Relaxed point defects in HgBiAs (P3m1)

Each is one defect in a periodic cell, named by the atoms that it adds and removes. Nearby atoms may have rearranged, and its site needn't be the most stable one. Unless it was free, the lattice is the bulk crystal's, which may come from another functional.

One interstitial N atom (As24Bi24Hg24N), relaxed in r2SCAN+rVV10 with the lattice free:
73
Lattice="0 0.0001 11.3282 12.2726 7.0856 -0.0001 -12.2726 7.0856 0" pbc="T T T"
Bi 0.076 2.305 2.039
Bi -10.226 5.976 2.039
Bi -8.254 9.391 2.039
Bi -6.09 5.865 2.208
Bi 2.047 5.942 2.208
Bi -2.089 12.95 2.208
Bi -4.036 2.331 2.259
Bi -2.003 5.853 2.259
Bi 6.096 5.853 2.259
Bi -4.143 9.416 2.259
Bi 0.013 9.488 2.259
Bi 4.08 9.488 2.259
N -10.226 8.252 2.902
As -1.904 1.156 3.721
As 0.081 4.594 3.721
As 4.013 4.594 3.721
As -8.241 4.837 3.721
As -6.275 8.241 3.721
As 0.062 11.922 3.721
As -4.087 4.709 3.814
As -2.044 8.252 3.789
As 2.047 8.255 3.814
As 6.138 8.252 3.789
As -4.091 11.794 3.814
As -10.226 8.252 4.757
Hg -1.997 3.502 5.628
Hg -0.02 7.044 5.623
Hg 4.114 7.044 5.623
Hg -4.103 7.104 5.623
Hg 8.196 7.104 5.623
Hg -6.182 10.587 5.628
Hg -2.009 10.61 5.623
Hg 6.103 10.61 5.623
Hg 2.047 10.669 5.628
Hg 2.047 3.685 5.72
Hg -8.045 6.993 5.72
Hg -0.134 14.079 5.72
Bi -6.146 5.897 7.831
Bi 2.047 5.878 7.831
Bi -2.033 12.982 7.831
Bi -4.095 2.378 7.873
Bi -0.01 2.355 7.946
Bi -2.073 5.881 7.873
Bi 6.167 5.881 7.873
Bi -8.168 9.44 7.946
Bi 0.025 9.413 7.873
Bi 4.069 9.413 7.873
Bi -4.083 9.464 7.873
Bi 2.047 12.963 7.946
As -0.014 4.755 9.42
As 4.108 4.755 9.42
As -6.088 8.244 9.42
As 10.182 8.244 9.42
As -2.044 8.253 9.399
As 6.138 8.253 9.399
As -0.029 11.759 9.42
As 4.123 11.759 9.42
As -4.041 4.682 9.508
As -10.226 8.253 9.468
As 2.047 8.309 9.508
As -4.138 11.767 9.508
Hg 2.047 3.647 11.228
Hg -8.077 7.012 11.228
Hg -0.101 14.098 11.228
Hg -2.081 3.55 11.319
Hg -4.022 7.063 11.327
Hg -0.024 7.134 11.327
Hg 4.118 7.134 11.327
Hg 8.116 7.063 11.327
Hg -6.098 10.636 11.319
Hg -2.085 10.56 11.327
Hg 2.047 10.572 11.319
Hg 6.179 10.56 11.327
